Relaxed crystal structures

Mo3Zn2N (P4132), relaxed in r2SCAN+rVV10:
{"group": "P4_132", "cell": {"a": 6.757}, "sites": [["Mo", "12d", 0.125, 0.2059, 0.4559], ["Zn", "8c", 0.0697, 0.0697, 0.0697], ["N", "4a", 0.375, 0.375, 0.375]]}

CdZn2O3 (Cmc21), relaxed in r2SCAN+rVV10:
{"group": "Cmc2_1", "cell": {"a": 10.091, "b": 5.821, "c": 5.315}, "sites": [["Cd", "4a", 0, 0.1765, 0], ["Zn", "8b", 0.1709, 0.3366, 0.494], ["O", "4a", 0, 0.1936, 0.5809], ["O", "8b", 0.1816, 0.3484, 0.1236]]}

MgZn2O3 (Cmc21), relaxed in r2SCAN+rVV10:
{"group": "Cmc2_1", "cell": {"a": 9.717, "b": 5.611, "c": 5.172}, "sites": [["Mg", "4a", 0, 0.1683, 0], ["Zn", "8b", 0.1667, 0.3322, 0.5023], ["O", "4a", 0, 0.163, 0.62], ["O", "8b", 0.1657, 0.3334, 0.1186]]}
